Relaxed point defects in ZrBe2C2 (P-3m1)

Each is one defect in a periodic cell, named by the atoms that it adds and removes. Nearby atoms may have rearranged, and its site needn't be the most stable one. Unless it was free, the lattice is the bulk crystal's, which may come from another functional.

One interstitial H atom (Be18C18HZr9), relaxed in r2SCAN with the lattice free:
46
Lattice="0.0246 5.5785 -10.6011 -0.0247 -0.0143 15.8941 4.7941 -2.7964 21.1872" pbc="T T T"
C 0.026 3.725 -6.75
Be 0.011 1.866 -2.032
C 0.168 1.957 1.448
Be 0.025 3.751 1.986
Be 0.023 1.874 3.292
C 1.627 0.936 3.868
C 0.013 3.731 3.868
Zr 0.032 5.545 5.225
Zr -0.002 0.001 5.297
Zr 1.613 2.791 5.287
C 0.002 1.861 6.704
Be 1.611 0.935 7.284
Be 0.005 3.718 7.284
Be 1.554 -0.856 8.594
Be -0.007 1.856 8.569
Be 3.217 1.856 8.562
C 1.603 0.936 9.144
Zr 1.603 2.786 10.541
Zr -0.014 0.011 10.59
Zr 3.208 0.006 10.59
C 1.601 -0.922 12.003
C 3.185 1.854 12.015
C 1.587 4.622 12.015
Be 1.582 0.922 12.579
Be 2.816 3.486 12.724
Be 1.618 -0.931 13.868
Be 3.243 1.782 13.887
C 3.205 -1.853 14.444
C 1.598 0.917 14.448
Zr 1.627 2.8 15.828
Zr 3.21 -0.01 15.883
C 1.585 -0.923 17.305
C 3.21 1.856 17.296
Be 3.196 -1.859 17.881
Be 1.625 0.922 17.88
Be 4.797 0.917 17.872
Be 1.58 -0.93 19.163
Be 3.21 1.875 19.161
C 4.801 0.934 19.741
C 3.2 -1.857 19.751
Zr 3.182 0.031 21.119
H 4.009 -1.389 22.498
C 3.201 1.843 22.598
C 3.19 -1.862 25.041
Be 3.183 -1.867 28.474
C 4.777 -0.946 33.194
